Relaxed point defects in SbAsSe3 (Pnma)

Each is one defect in a periodic cell, named by the atoms that it adds and removes. Nearby atoms may have rearranged, and its site needn't be the most stable one. Unless it was free, the lattice is the bulk crystal's, which may come from another functional.

One interstitial As atom (As13Sb12Se36, charge +1), loosely relaxed in r2SCAN+rVV10:
61
Lattice="9.6271 0 0 0 11.6163 0 0 0 13.8607" pbc="T T T"
Se 8.097 2.867 0.313
Se 8.152 6.73 0.313
Se 8.077 10.627 0.376
As 3.404 6.595 0.701
As 3.34 10.848 0.744
As 3.411 2.893 0.779
Se 4.847 4.786 1.64
Se 4.832 1.035 1.68
Se 4.893 8.627 1.661
Sb 0.333 8.687 1.749
Sb 0.295 4.829 1.819
Sb 0.29 0.974 1.959
Se 1.972 2.902 2.913
Se 1.928 6.754 2.867
Se 1.946 10.668 2.9
As 6.932 8.262 3.135
Se 7.198 5.985 3.672
Se 6.598 2.893 4.137
Se 6.562 10.999 4.145
Sb 5.092 8.918 4.975
Sb 5.075 4.899 5.084
Sb 4.87 1.13 5.217
Se 9.537 8.838 5.206
Se 9.59 1.05 5.304
Se 0.146 4.819 5.393
As 8.289 6.689 6.179
As 8.156 10.66 6.243
As 8.199 2.894 6.281
Se 3.165 3.071 6.628
Se 3.086 6.813 6.626
Se 3.126 10.695 6.581
Se 6.365 8.729 7.247
Se 6.391 4.941 7.335
Se 6.278 1.056 7.444
As 1.381 1.01 7.707
As 1.408 4.922 7.712
As 1.368 8.772 7.68
Se 9.478 6.818 8.495
Se 9.567 2.874 8.628
Se 9.564 10.686 8.597
Sb 4.504 10.68 8.807
Sb 4.484 3.002 8.932
Sb 4.413 6.835 8.885
Se 2.73 8.747 9.845
Se 2.872 1.006 9.854
Se 2.82 4.921 9.968
Se 7.635 0.921 10.924
Se 7.694 4.826 10.9
Se 7.743 8.691 10.943
Sb 9.263 2.888 11.803
Sb 9.485 6.804 11.931
Sb 9.368 10.611 11.946
Se 4.822 2.836 12.188
Se 4.837 6.719 12.189
Se 4.801 10.606 12.196
As 6.251 0.96 13.078
As 6.272 4.809 13.052
As 6.24 8.737 13.11
Se 1.666 8.693 13.331
Se 1.67 4.828 13.428
Se 1.687 0.872 13.557

One interstitial As atom (As13Sb12Se36, charge +2, atomic moments summing to 0.5 μB), loosely relaxed in r2SCAN+rVV10:
61
Lattice="9.6271 0 0 0 11.6163 0 0 0 13.8607" pbc="T T T"
Se 8.239 2.894 0.331
Se 8.227 6.763 0.308
Se 8.223 10.634 0.347
As 3.609 6.584 0.596
As 3.588 10.81 0.639
As 3.538 2.88 0.756
Se 4.986 4.809 1.631
Se 5.034 8.748 1.585
Se 4.97 1.029 1.656
As 0.943 8.696 1.681
Sb 0.375 0.927 1.866
Sb 0.381 4.877 1.851
Sb 7.652 8.748 2.337
Se 2.1 6.856 2.812
Se 2.1 10.577 2.817
Se 2.057 2.916 2.874
Se 6.641 2.896 4.089
Se 6.629 6.705 4.107
Se 6.628 10.708 4.096
Sb 4.893 1.023 5.198
Se 9.612 0.989 5.25
Sb 4.942 4.764 5.186
Sb 4.936 8.684 5.192
Se 9.601 8.733 5.221
Se 9.612 4.862 5.256
As 8.151 2.865 6.13
As 8.19 6.734 6.17
As 8.194 10.611 6.157
Se 3.181 2.883 6.6
Se 3.17 6.748 6.565
Se 3.175 10.617 6.57
Se 6.347 0.966 7.362
Se 6.36 4.813 7.374
Se 6.366 8.695 7.362
As 1.356 0.975 7.723
As 1.338 4.837 7.722
As 1.385 8.71 7.703
Se 9.567 2.84 8.613
Se 9.575 6.716 8.598
Se 9.575 10.595 8.589
Sb 4.501 6.745 8.847
Sb 4.519 10.648 8.843
Sb 4.505 2.885 8.91
Se 2.842 8.685 9.845
Se 2.828 0.926 9.876
Se 2.825 4.825 9.876
Se 7.837 0.937 10.924
Se 7.852 4.799 10.918
Se 7.845 8.682 10.863
Sb 9.566 6.762 11.841
Sb 9.55 10.605 11.823
Sb 9.515 2.872 11.854
Se 4.96 6.699 12.129
Se 4.941 10.661 12.124
Se 4.976 2.842 12.165
As 6.333 8.725 12.927
As 6.412 0.988 13.065
As 6.433 4.784 13.064
Se 1.888 8.71 13.32
Se 1.761 4.878 13.447
Se 1.749 0.919 13.465

One interstitial As atom (As13Sb12Se36, charge +3), loosely relaxed in HSE06:
61
Lattice="9.6271 0 0 0 11.6163 0 0 0 13.8607" pbc="T T T"
Se 8.255 2.865 0.312
Se 8.168 6.731 0.348
Se 8.131 10.66 0.388
As 3.519 6.516 0.572
As 3.464 10.913 0.625
As 3.523 2.902 0.786
Se 4.936 4.792 1.626
Se 5.038 8.726 1.563
Se 4.911 1.049 1.652
As 0.889 8.695 1.724
Sb 0.403 0.941 1.896
Sb 0.405 4.892 1.856
Sb 7.497 8.726 2.428
Se 2.071 6.867 2.814
Se 2.078 10.568 2.815
Se 2.05 2.926 2.852
Se 6.61 2.881 4.104
Se 6.666 6.7 4.112
Se 6.705 10.697 4.074
Se 9.608 0.994 5.206
Sb 4.873 1.058 5.234
Sb 4.936 4.744 5.181
Se 9.587 4.834 5.209
Se -0.001 8.722 5.195
Sb 4.928 8.679 5.236
As 8.182 2.865 6.041
As 8.225 6.743 6.087
As 8.235 10.586 6.054
Se 3.279 2.88 6.535
Se 3.24 6.783 6.536
Se 3.234 10.588 6.567
Se 6.352 0.934 7.322
Se 6.37 4.839 7.307
Se 6.408 8.7 7.32
As 1.383 0.945 7.764
As 1.368 4.847 7.762
As 1.442 8.722 7.767
Se 0.016 2.848 8.607
Se 0.028 6.696 8.619
Se 0.036 10.626 8.627
Sb 4.607 2.875 8.825
Sb 4.573 6.751 8.774
Sb 4.591 10.628 8.79
Se 2.934 0.942 9.773
Se 2.928 4.805 9.758
Se 2.907 8.677 9.798
Se 7.851 8.689 10.917
Se 7.8 0.907 10.964
Se 7.824 4.838 10.953
Sb 9.386 2.882 11.818
Sb 9.488 6.837 11.956
Sb 9.448 10.551 11.955
Se 4.977 2.858 12.144
Se 4.937 6.669 12.175
Se 4.905 10.67 12.162
As 6.242 8.746 13.041
As 6.36 1.01 13.07
As 6.397 4.779 13.074
Se 1.822 8.707 13.381
Se 1.777 0.905 13.518
Se 1.773 4.889 13.477

One interstitial As atom (As13Sb12Se36, charge +2, atomic moments summing to 0.5 μB), loosely relaxed in HSE06:
61
Lattice="9.6271 0 0 0 11.6163 0 0 0 13.8607" pbc="T T T"
Se 8.273 2.893 0.338
Se 8.222 6.754 0.311
Se 8.224 10.63 0.351
As 3.597 6.558 0.584
As 3.582 10.822 0.646
As 3.533 2.872 0.757
Se 4.952 4.786 1.618
Se 5.026 8.755 1.578
Se 4.936 1.031 1.656
As 0.939 8.694 1.703
Sb 0.419 0.918 1.832
Sb 0.423 4.893 1.827
Sb 7.614 8.77 2.304
Se 2.05 2.916 2.82
Se 2.099 6.859 2.796
Se 2.104 10.567 2.795
Se 6.624 2.898 4.134
Se 6.617 6.714 4.138
Se 6.615 10.702 4.139
Sb 4.916 1.024 5.221
Sb 4.968 4.777 5.196
Sb 4.96 8.688 5.204
Se 9.553 8.734 5.237
Se 9.565 0.992 5.263
Se 9.566 4.858 5.272
As 8.142 2.861 6.134
As 8.167 6.735 6.165
As 8.174 10.605 6.156
Se 3.193 2.882 6.582
Se 3.179 6.755 6.552
Se 3.183 10.613 6.559
Se 6.33 0.97 7.362
Se 6.344 4.826 7.363
Se 6.352 8.699 7.354
As 1.362 0.977 7.722
As 1.348 4.844 7.719
As 1.392 8.719 7.711
Se 9.608 2.844 8.609
Se 9.613 6.716 8.591
Se 9.615 10.599 8.591
Sb 4.478 6.744 8.798
Sb 4.494 10.642 8.797
Sb 4.481 2.891 8.855
Se 2.849 0.93 9.819
Se 2.842 4.829 9.827
Se 2.851 8.683 9.798
Se 7.857 8.677 10.901
Se 7.863 0.923 10.97
Se 7.874 4.801 10.957
Sb 9.489 2.865 11.886
Sb 9.539 6.776 11.892
Sb 9.528 10.576 11.859
Se 4.967 10.673 12.148
Se 5.02 2.837 12.163
Se 4.985 6.691 12.156
As 6.333 8.727 12.944
As 6.414 0.999 13.06
As 6.449 4.775 13.059
Se 1.866 8.7 13.357
Se 1.751 0.909 13.461
Se 1.778 4.891 13.451

One interstitial As atom (As13Sb12Se36, charge +1), relaxed in HSE06:
61
Lattice="9.6271 0 0 0 11.6163 0 0 0 13.8607" pbc="T T T"
Se 8.193 2.831 0.303
Se 8.18 6.73 0.318
Se 8.078 10.608 0.366
As 3.408 6.531 0.705
As 3.41 2.907 0.814
As 3.307 10.928 0.81
Se 4.958 8.55 1.635
Se 4.787 1.062 1.717
Se 4.803 4.759 1.665
Sb 0.319 8.679 1.73
Sb 0.284 4.846 1.774
Sb 0.282 0.993 1.96
Se 1.921 6.762 2.803
Se 1.928 2.913 2.878
Se 1.927 10.647 2.873
As 6.939 8.219 3.098
Se 7.227 5.95 3.595
Se 6.569 2.886 4.112
Se 6.566 11.002 4.142
Sb 5.158 8.94 4.941
Sb 5.207 4.918 5.025
Sb 4.931 1.143 5.195
Se 9.538 8.922 5.264
Se 9.565 1.062 5.356
Se 0.092 4.812 5.441
As 8.257 6.682 6.318
As 8.169 10.632 6.307
As 8.26 2.888 6.394
Se 3.125 3.122 6.635
Se 3.026 6.798 6.646
Se 3.087 10.642 6.579
Se 6.361 8.725 7.211
Se 6.428 5.004 7.313
Se 6.193 1.075 7.469
As 1.459 4.956 7.635
As 1.361 8.793 7.637
As 1.381 0.993 7.656
Se 9.44 6.833 8.473
Se 9.567 2.826 8.581
Se 9.578 10.709 8.567
Sb 4.479 10.71 8.747
Sb 4.417 3.017 8.909
Sb 4.288 6.844 8.937
Se 2.887 1.012 9.814
Se 2.678 8.761 9.835
Se 2.783 4.925 9.976
Se 7.702 4.812 10.925
Se 7.62 0.912 10.961
Se 7.831 8.681 10.973
Sb 9.231 2.874 11.8
Sb 9.56 6.865 12.012
Sb 9.353 10.583 11.971
Se 4.845 2.827 12.192
Se 4.9 6.676 12.187
Se 4.862 10.609 12.207
As 6.247 0.941 13.04
As 6.3 4.793 12.972
As 6.265 8.741 13.156
Se 1.631 8.694 13.323
Se 1.683 4.829 13.442
Se 1.666 0.854 13.608

One interstitial Sb atom (As12Sb13Se36, charge +3), loosely relaxed in r2SCAN+rVV10:
61
Lattice="9.6271 0 0 0 11.6163 0 0 0 13.8607" pbc="T T T"
Se 8.114 2.894 0.298
Se 8.131 6.735 0.347
Se 8.101 10.707 0.367
As 3.477 6.549 0.594
As 3.446 10.896 0.626
As 3.487 2.906 0.742
Se 4.929 1.054 1.615
Se 4.944 4.825 1.598
Se 4.789 8.747 1.603
Sb 0.733 8.7 1.775
Sb 0.338 0.995 1.914
Sb 0.328 4.841 1.895
Sb 7.294 8.734 2.373
Se 2.03 2.934 2.891
Se 2.078 6.721 2.87
Se 2.089 10.728 2.864
Se 6.576 2.905 4.071
Se 6.6 6.711 4.097
Se 6.65 10.734 4.079
Se 9.582 1.015 5.247
Sb 4.823 1.054 5.195
Sb 4.854 4.752 5.173
Se 9.567 4.864 5.236
Se 9.598 8.748 5.224
Sb 4.86 8.703 5.258
As 8.11 2.887 6.1
As 8.18 6.758 6.158
As 8.189 10.616 6.152
Se 3.157 6.783 6.549
Se 3.173 2.89 6.552
Se 3.153 10.628 6.571
Se 6.302 0.968 7.34
Se 6.312 4.843 7.332
Se 6.365 8.714 7.369
As 1.314 0.978 7.724
As 1.302 4.858 7.727
As 1.37 8.735 7.716
Se 9.539 2.862 8.594
Se 9.55 6.728 8.596
Se 9.554 10.615 8.605
Sb 4.496 6.766 8.847
Sb 4.505 2.902 8.893
Sb 4.505 10.658 8.861
Se 2.82 0.959 9.845
Se 2.813 4.832 9.838
Se 2.815 8.698 9.835
Se 7.738 0.94 10.89
Se 7.763 4.842 10.889
Se 7.75 8.703 10.892
Sb 9.352 2.902 11.809
Sb 9.466 6.81 11.914
Sb 9.429 10.617 11.912
Se 4.867 2.881 12.14
Se 4.852 6.708 12.113
Se 4.834 10.66 12.107
As 6.19 8.738 12.913
As 6.315 1.026 13.042
As 6.339 4.801 13.052
Se 1.787 8.729 13.271
Se 1.689 0.963 13.488
Se 1.669 4.857 13.458

One interstitial Sb atom (As12Sb13Se36, charge +1), loosely relaxed in r2SCAN+rVV10:
61
Lattice="9.6271 0 0 0 11.6163 0 0 0 13.8607" pbc="T T T"
Se 8.083 2.893 0.313
Se 8.181 6.758 0.298
Se 8.109 10.647 0.357
As 3.45 6.658 0.661
As 3.403 10.832 0.693
As 3.439 2.903 0.762
Se 4.868 4.824 1.62
Se 4.84 8.71 1.61
Se 4.86 1.04 1.663
Sb 0.445 8.714 1.664
Sb 0.333 4.853 1.798
Sb 0.327 0.984 1.917
Se 1.955 6.78 2.85
Se 1.995 2.918 2.901
Se 1.987 10.684 2.865
Sb 7.167 8.314 3.172
Se 7.263 5.838 3.704
Se 6.537 2.829 4.158
Se 6.465 10.989 4.192
Sb 5.051 8.849 5.019
Sb 5.087 4.874 5.059
Se 9.433 8.837 5.186
Se 9.555 1.024 5.324
Sb 4.769 1.131 5.263
Se 0.154 4.79 5.449
As 8.251 6.602 6.225
As 8.17 2.85 6.312
As 8.094 10.664 6.273
Se 3.051 6.786 6.647
Se 3.086 10.676 6.596
Se 3.124 3.079 6.662
Se 6.367 4.923 7.342
Se 6.315 8.722 7.299
Se 6.218 1.054 7.475
As 1.349 0.99 7.713
As 1.382 4.9 7.74
As 1.339 8.739 7.705
Se 9.443 6.807 8.517
Se 9.528 2.857 8.635
Se 9.533 10.67 8.604
Sb 4.489 10.671 8.807
Sb 4.389 6.812 8.904
Sb 4.425 2.99 8.994
Se 2.687 8.728 9.835
Se 2.836 0.994 9.878
Se 2.799 4.918 10.026
Se 7.661 0.947 10.925
Se 7.72 4.835 10.899
Se 7.749 8.711 10.933
Sb 9.311 2.912 11.835
Sb 9.505 6.815 11.906
Sb 9.382 10.648 11.916
Se 4.854 2.852 12.188
Se 4.864 6.746 12.178
Se 4.829 10.623 12.168
As 6.289 0.98 13.075
As 6.313 4.825 13.051
As 6.262 8.763 13.081
Se 1.743 8.705 13.241
Se 1.675 4.843 13.389
Se 1.675 0.926 13.507

One interstitial Sb atom (As12Sb13Se36, charge +2, atomic moments summing to 0.6 μB), loosely relaxed in r2SCAN+rVV10:
61
Lattice="9.6271 0 0 0 11.6163 0 0 0 13.8607" pbc="T T T"
Se 8.106 2.881 0.336
Se 8.163 6.758 0.322
Se 8.133 10.635 0.35
As 3.471 6.621 0.657
As 3.441 10.842 0.691
As 3.468 2.895 0.759
Se 4.911 4.813 1.614
Se 4.833 8.697 1.638
Se 4.895 1.05 1.661
Sb 0.539 8.7 1.677
Sb 0.343 0.98 1.907
Sb 0.33 4.846 1.864
Se 2.012 2.918 2.901
Se 2 6.757 2.869
Sb 7.212 8.502 2.947
Se 2.03 10.682 2.867
Se 7.083 6.082 3.814
Se 6.548 2.908 4.144
Se 6.414 10.904 4.203
Sb 4.768 1.166 5.25
Sb 4.921 4.869 5.16
Se 9.449 8.821 5.173
Sb 4.867 8.874 5.22
Se 9.507 1.017 5.277
Se 0.09 4.801 5.395
As 8.189 6.65 6.132
As 8.106 2.881 6.209
As 8.09 10.658 6.242
Se 3.164 10.635 6.526
Se 3.125 3.055 6.645
Se 3.07 6.775 6.637
Se 6.341 4.913 7.346
Se 6.335 8.688 7.341
Se 6.234 1.051 7.438
As 1.277 1.023 7.702
As 1.324 4.885 7.749
As 1.303 8.71 7.73
Se 9.524 2.828 8.634
Se 9.467 6.799 8.56
Se 9.52 10.653 8.585
Sb 4.523 10.665 8.839
Sb 4.401 6.785 8.926
Sb 4.43 2.972 9
Se 2.83 0.952 9.832
Se 2.727 8.74 9.831
Se 2.772 4.886 9.999
Se 7.712 0.945 10.934
Se 7.764 4.818 10.906
Se 7.758 8.702 10.942
Sb 9.356 2.905 11.879
Sb 9.504 6.794 11.917
Sb 9.425 10.635 11.924
Se 4.866 2.847 12.176
Se 4.877 6.724 12.175
Se 4.851 10.629 12.155
As 6.309 0.98 13.063
As 6.33 4.819 13.064
As 6.278 8.748 13.05
Se 1.788 8.701 13.245
Se 1.656 4.848 13.446
Se 1.707 0.918 13.503

One interstitial Sb atom (As12Sb13Se36, charge +3), relaxed in HSE06:
61
Lattice="9.6271 0 0 0 11.6163 0 0 0 13.8607" pbc="T T T"
Se 8.137 2.886 0.284
Se 8.133 6.725 0.354
Se 8.101 10.705 0.381
As 3.463 6.521 0.574
As 3.418 10.927 0.615
As 3.495 2.914 0.739
Se 4.888 1.065 1.607
Se 4.913 4.811 1.589
Se 4.782 8.745 1.613
Sb 0.706 8.708 1.783
Sb 0.379 0.988 1.906
Sb 0.375 4.854 1.885
Sb 7.236 8.748 2.414
Se 2.069 6.733 2.846
Se 2.085 10.722 2.845
Se 2.035 2.932 2.857
Se 6.549 2.904 4.105
Se 6.595 6.718 4.123
Se 6.642 10.728 4.094
Se 9.539 1.02 5.243
Sb 4.817 1.072 5.224
Sb 4.869 4.762 5.181
Se 9.519 4.851 5.24
Se 9.567 8.743 5.22
Sb 4.861 8.702 5.282
As 8.085 2.879 6.085
As 8.165 6.757 6.131
As 8.176 10.604 6.108
Se 3.202 2.894 6.533
Se 3.178 6.795 6.539
Se 3.166 10.614 6.567
Se 6.286 0.958 7.323
Se 6.299 4.859 7.312
Se 6.355 8.72 7.352
As 1.308 0.968 7.729
As 1.298 4.864 7.73
As 1.38 8.74 7.727
Se 9.578 2.864 8.586
Se 9.584 6.722 8.587
Se 9.589 10.623 8.597
Sb 4.513 2.895 8.843
Sb 4.489 6.766 8.802
Sb 4.497 10.652 8.821
Se 2.848 0.964 9.783
Se 2.847 4.824 9.771
Se 2.833 8.698 9.792
Se 7.747 0.928 10.929
Se 7.773 4.851 10.927
Se 7.766 8.702 10.959
Sb 9.314 2.899 11.813
Sb 9.452 6.825 11.98
Sb 9.407 10.594 11.974
Se 4.911 2.878 12.147
Se 4.883 6.701 12.141
Se 4.857 10.664 12.13
As 6.331 1.03 13.043
As 6.187 8.743 12.962
As 6.359 4.794 13.051
Se 1.759 8.725 13.302
Se 1.702 0.955 13.498
Se 1.687 4.873 13.469

One interstitial Sb atom (As12Sb13Se36, charge +2, atomic moments summing to 0.6 μB), relaxed in HSE06:
61
Lattice="9.6271 0 0 0 11.6163 0 0 0 13.8607" pbc="T T T"
Se 8.154 2.855 0.319
Se 8.183 6.748 0.331
Se 8.141 10.628 0.362
As 3.473 6.571 0.658
As 3.395 10.916 0.697
As 3.483 2.918 0.767
Se 4.895 4.797 1.625
Se 4.82 8.634 1.638
Se 4.855 1.07 1.668
Sb 0.527 8.698 1.695
Sb 0.346 4.856 1.843
Sb 0.365 0.986 1.902
Se 1.993 6.753 2.83
Se 2.023 10.677 2.842
Se 2.003 2.921 2.859
Sb 7.126 8.468 2.878
Se 7.08 6.087 3.832
Se 6.554 2.926 4.175
Se 6.399 10.889 4.221
Sb 4.829 1.175 5.243
Sb 4.957 4.872 5.184
Se 9.438 8.846 5.193
Se 9.462 1.027 5.297
Sb 4.882 8.903 5.252
Se 0.049 4.798 5.416
As 8.175 6.664 6.131
As 8.097 2.871 6.234
As 8.089 10.62 6.24
Se 3.193 10.626 6.519
Se 3.126 3.092 6.63
Se 3.059 6.766 6.641
Se 6.348 4.958 7.339
Se 6.335 8.69 7.335
Se 6.212 1.063 7.439
As 1.267 1.01 7.686
As 1.335 4.905 7.712
As 1.3 8.702 7.72
Se 9.482 6.823 8.539
Se 9.558 2.809 8.612
Se 9.546 10.66 8.564
Sb 4.509 10.677 8.799
Sb 4.399 2.983 8.94
Sb 4.339 6.785 8.916
Se 2.85 0.957 9.775
Se 2.719 8.756 9.796
Se 2.772 4.884 9.966
Se 7.779 4.824 10.941
Se 7.71 0.931 10.97
Se 7.783 8.689 10.999
Sb 9.314 2.9 11.865
Sb 9.521 6.816 11.975
Sb 9.4 10.597 11.967
Se 4.916 2.846 12.186
Se 4.919 6.703 12.191
Se 4.883 10.631 12.168
As 6.351 4.812 13.048
As 6.326 0.976 13.055
As 6.27 8.752 13.083
Se 1.752 8.699 13.28
Se 1.736 0.9 13.531
Se 1.664 4.843 13.461

One interstitial Sb atom (As12Sb13Se36, charge +1), relaxed in HSE06:
61
Lattice="9.6271 0 0 0 11.6163 0 0 0 13.8607" pbc="T T T"
Se 8.147 2.854 0.313
Se 8.2 6.75 0.299
Se 8.098 10.634 0.36
As 3.503 6.642 0.681
As 3.369 10.915 0.714
As 3.428 2.935 0.777
Se 4.836 4.802 1.637
Se 4.9 8.619 1.605
Se 4.805 1.073 1.675
Sb 0.342 4.879 1.735
Sb 0.453 8.711 1.663
Sb 0.35 0.99 1.914
Se 1.956 6.787 2.796
Se 1.987 10.662 2.833
Se 1.963 2.935 2.86
Sb 7.218 8.28 3.202
Se 7.322 5.787 3.607
Se 6.512 2.816 4.121
Se 6.418 11 4.173
Sb 5.234 4.9 4.98
Sb 5.108 8.876 5.007
Sb 4.807 1.153 5.228
Se 9.404 8.95 5.176
Se 9.533 1.021 5.359
Se 0.115 4.77 5.497
As 8.108 10.655 6.297
As 8.269 2.834 6.42
As 8.212 6.549 6.374
Se 3.061 10.629 6.576
Se 3.094 3.145 6.695
Se 2.989 6.746 6.679
Se 6.42 4.979 7.309
Se 6.285 8.738 7.291
Se 6.127 1.089 7.481
As 1.309 8.731 7.649
As 1.372 0.947 7.682
As 1.442 4.897 7.672
Se 9.395 6.838 8.501
Se 9.531 2.776 8.602
Se 9.542 10.682 8.551
Sb 4.524 10.696 8.688
Sb 4.336 3.007 9.025
Sb 4.25 6.817 8.964
Se 2.839 0.984 9.838
Se 2.609 8.733 9.787
Se 2.742 4.917 10.056
Se 7.733 4.834 10.932
Se 7.642 0.941 10.966
Se 7.81 8.705 10.978
Sb 9.272 2.915 11.859
Sb 9.34 10.626 11.945
Sb 9.56 6.864 11.981
Se 4.874 2.853 12.203
Se 4.92 6.716 12.198
Se 4.873 10.628 12.193
As 6.341 4.827 13.005
As 6.289 0.982 13.06
As 6.263 8.779 13.145
Se 1.715 8.706 13.244
Se 1.677 4.833 13.378
Se 1.689 0.899 13.541

One Sb vacancy (As12Sb11Se36, charge -3), loosely relaxed in r2SCAN+rVV10:
59
Lattice="9.6271 0 0 0 11.6163 0 0 0 13.8607" pbc="T T T"
Se 8.019 6.766 0.322
Se 8.022 2.92 0.392
Se 8.016 10.618 0.37
As 3.561 6.75 0.639
As 3.382 2.885 0.939
As 3.385 10.632 0.957
Se 4.936 4.832 1.616
Se 4.933 8.77 1.635
Se 4.854 0.997 1.747
Sb 0.447 4.787 2.008
Sb 0.431 8.763 2.027
Se 2.049 2.948 3.004
Se 1.985 6.79 2.98
Se 2.043 10.612 3.005
Se 6.668 2.931 4.04
Se 6.687 6.794 3.995
Se 6.685 10.675 4.028
Sb 5.011 0.981 4.983
Sb 4.98 4.847 5
Sb 5.007 8.727 4.966
Se 9.552 1.031 5.198
Se 9.549 4.861 5.274
Se 9.556 8.805 5.276
As 8.155 2.861 6.199
As 8.096 6.758 6.179
As 8.151 10.667 6.196
Se 3.187 2.929 6.539
Se 3.179 10.628 6.536
Se 3.166 6.782 6.571
Se 6.306 0.982 7.317
Se 6.32 4.889 7.286
Se 6.326 8.701 7.275
As 1.347 1.009 7.606
As 1.363 4.866 7.661
As 1.363 8.772 7.666
Se 9.577 2.845 8.591
Se 9.549 6.736 8.56
Se 9.577 10.638 8.589
Sb 4.496 10.655 8.845
Sb 4.491 2.924 8.872
Sb 4.48 6.796 8.865
Se 2.842 0.971 9.783
Se 2.802 4.837 9.838
Se 2.803 8.723 9.843
Se 7.679 4.836 10.891
Se 7.669 8.667 10.872
Se 7.859 0.94 10.997
Sb 9.235 6.768 11.884
Se 4.869 2.828 12.102
Se 4.856 10.657 12.096
Sb 9.593 2.806 12.191
Se 4.759 6.744 12.22
Sb 9.591 10.709 12.186
As 6.298 0.943 12.984
As 6.372 4.729 13.048
As 6.351 8.809 13.03
Se 1.535 0.977 13.343
Se 1.669 4.858 13.542
Se 1.649 8.705 13.569

One Sb vacancy (As12Sb11Se36, charge -1), loosely relaxed in r2SCAN+rVV10:
59
Lattice="9.6271 0 0 0 11.6163 0 0 0 13.8607" pbc="T T T"
Se 1.47 0.798 0.19
Se 7.961 10.599 0.28
Se 8.005 6.732 0.384
Se 7.886 2.825 0.465
As 3.468 10.631 0.637
As 3.429 6.766 0.735
As 3.329 2.823 0.995
Se 4.902 4.892 1.6
Se 4.898 8.67 1.609
Se 4.844 0.967 1.71
Sb 0.101 8.906 1.659
Sb 0.469 4.822 2.111
Se 1.33 11.321 2.284
Se 1.977 6.92 2.863
Se 2.152 3.08 3.125
Se 6.741 2.916 4.048
Se 6.795 6.785 4.019
Se 6.774 10.666 4.02
Sb 5.106 0.968 5.049
Sb 5.09 4.831 5.048
Sb 5.143 8.707 5.027
Se 0.067 8.82 5.223
Se 0.035 1.025 5.257
Se 0.031 4.88 5.294
As 8.237 2.87 6.222
As 8.218 6.772 6.171
As 8.262 10.631 6.17
Se 3.256 10.624 6.538
Se 3.276 2.925 6.554
Se 3.221 6.777 6.571
Se 6.409 0.982 7.338
Se 6.449 4.885 7.304
Se 6.441 8.703 7.304
As 1.406 1.002 7.618
As 1.437 4.878 7.678
As 1.424 8.721 7.655
Se 0.016 2.833 8.597
Se 0.009 6.742 8.597
Se 0.009 10.624 8.576
Sb 4.531 10.653 8.83
Sb 4.561 2.903 8.862
Sb 4.516 6.78 8.882
Se 2.906 0.96 9.83
Se 2.858 8.706 9.836
Se 2.866 4.826 9.853
Se 7.595 0.943 10.938
Se 7.729 8.635 10.906
Se 7.839 4.707 10.971
Sb 9.265 10.625 11.878
Sb 9.426 6.676 12.043
Se 4.827 6.683 12.136
Se 4.745 2.849 12.176
Sb 9.279 2.84 12.169
Se 4.755 10.569 12.224
As 6.17 1.057 13.079
As 6.273 8.656 13.094
As 6.22 4.756 13.166
Se 1.586 8.742 13.38
Se 1.533 4.776 13.536

One Sb vacancy (As12Sb11Se36, charge +1), loosely relaxed in r2SCAN+rVV10:
59
Lattice="9.6271 0 0 0 11.6163 0 0 0 13.8607" pbc="T T T"
Se 8.179 2.792 0.352
Se 8.097 6.772 0.415
Se 8.171 10.741 0.376
As 3.398 2.842 0.843
As 3.232 6.755 0.758
As 3.39 10.726 0.785
Se 0.514 0.967 1.674
Se 4.881 1.02 1.697
Se 4.72 4.714 1.673
Se 4.706 8.897 1.659
Sb 0.118 4.807 1.849
Sb 0.139 8.775 1.827
Se 1.809 2.748 2.831
Se 1.866 6.783 2.847
Se 1.822 10.818 2.818
Se 6.726 6.789 3.97
Se 6.773 10.669 4.044
Se 6.777 2.904 4.05
Sb 5.109 0.964 5.082
Sb 5.129 4.836 5.058
Sb 5.127 8.711 5.056
Se 0.035 1.013 5.341
Se 0.038 4.863 5.275
Se 0.043 8.778 5.267
As 8.213 2.885 6.209
As 8.235 6.759 6.184
As 8.221 10.62 6.2
Se 3.198 6.772 6.543
Se 3.203 2.9 6.555
Se 3.206 10.649 6.559
Se 6.434 4.869 7.325
Se 6.437 8.699 7.318
Se 6.403 0.975 7.353
As 1.402 0.989 7.665
As 1.42 4.867 7.672
As 1.416 8.728 7.679
Se 9.619 2.869 8.611
Se 9.576 6.736 8.553
Se 9.616 10.601 8.611
Sb 4.512 2.911 8.83
Sb 4.505 6.785 8.813
Sb 4.508 10.654 8.837
Se 2.925 0.961 9.892
Se 2.862 4.848 9.862
Se 2.855 8.692 9.862
Se 7.634 0.951 10.894
Se 7.774 4.798 10.979
Se 7.769 8.724 10.996
Sb 9.331 2.857 11.844
Sb 9.314 10.681 11.86
Sb 9.532 6.768 12.058
Se 4.868 2.892 12.157
Se 4.897 6.736 12.153
Se 4.841 10.597 12.178
As 6.242 0.993 13.085
As 6.259 4.801 13.076
As 6.232 8.744 13.087
Se 1.567 4.855 13.496
Se 1.598 8.704 13.47
